Relaxed surfaces of BaAu2 (P6/mmm)

Miller indices refer to the conventional cell with roughly a = 4.8 Å, c = 4.1 Å. A slab's termination, or an adsorbate's site, needn't be the most stable one. Unless it was free, the lattice is the bulk crystal's, which may come from another functional.

A (10-11) slab (6 Au and 3 Ba atoms), relaxed in r2SCAN:
9
Lattice="4.8409 0 0 2.4205 5.9314 0 0 0 22.7199" pbc="T T F"
Au 2.42 0.62 8.113
Ba 4.841 2.933 8.461
Au 2.42 5.373 8.84
Au 2.42 3.463 10.887
Ba 2.42 0.005 11.36
Au 4.841 2.478 11.833
Au 4.841 0.568 13.88
Ba 2.42 3.008 14.259
Au 4.841 5.322 14.607

A (10-11) slab with H added as an adsorbate (12 Au, 6 Ba and 1 H atoms), relaxed in r2SCAN with the first 10 atoms held:
19
Lattice="2.4205 5.9314 0 -7.2614 5.9314 0 0 0 22.7199" pbc="T T F"
Au -4.841 6.551 6.863
Au 0 6.551 6.863
Ba 0 2.933 7.211
Ba -2.42 8.864 7.211
Au -2.42 5.373 7.59
Au -4.841 11.305 7.59
Au -2.42 3.463 9.637
Au -4.841 9.395 9.637
Ba -4.841 5.936 10.11
Ba 0 5.936 10.11
Au 0.001 2.482 10.608
Au -2.422 8.43 10.637
Au -0.104 0.499 12.555
Au -2.311 6.475 12.606
Ba -2.372 2.98 13.084
Ba -4.882 8.929 13.096
Au -4.835 5.428 13.255
Au -0.003 5.246 13.513
H 0.007 3.793 14.446

A (10-11) slab with H added as an adsorbate (12 Au, 6 Ba and 1 H atoms), relaxed in r2SCAN with the first 10 atoms held:
19
Lattice="2.4205 5.9314 0 -7.2614 5.9314 0 0 0 22.7199" pbc="T T F"
Au -4.841 6.551 6.863
Au 0 6.551 6.863
Ba 0 2.933 7.211
Ba -2.42 8.864 7.211
Au -2.42 5.373 7.59
Au -4.841 11.305 7.59
Au -2.42 3.463 9.637
Au -4.841 9.395 9.637
Ba -4.841 5.936 10.11
Ba 0 5.936 10.11
Au 0.002 2.484 10.586
Au -2.426 8.352 10.588
Au -0.031 0.615 12.603
Au -2.413 6.702 12.864
Ba -2.477 3.106 13.052
Ba -4.797 9 13.08
Au -0.011 5.378 13.326
Au -4.85 5.471 13.302
H -2.408 7.967 14.099

A (10-11) slab with H added as an adsorbate (12 Au, 6 Ba and 1 H atoms), relaxed in r2SCAN with the first 10 atoms held:
19
Lattice="2.4205 5.9314 0 -7.2614 5.9314 0 0 0 22.7199" pbc="T T F"
Au -4.841 6.551 6.863
Au 0 6.551 6.863
Ba 0 2.933 7.211
Ba -2.42 8.864 7.211
Au -2.42 5.373 7.59
Au -4.841 11.305 7.59
Au -2.42 3.463 9.637
Au -4.841 9.395 9.637
Ba -4.841 5.936 10.11
Ba 0 5.936 10.11
Au 0.002 2.532 10.633
Au -2.426 8.459 10.612
Au -0.024 0.531 12.547
Au -2.406 6.437 12.511
Ba -2.477 3.027 13.062
Ba -4.798 8.938 13.141
Au -0.003 5.297 13.308
Au -4.836 5.554 13.527
H -4.875 6.692 14.827
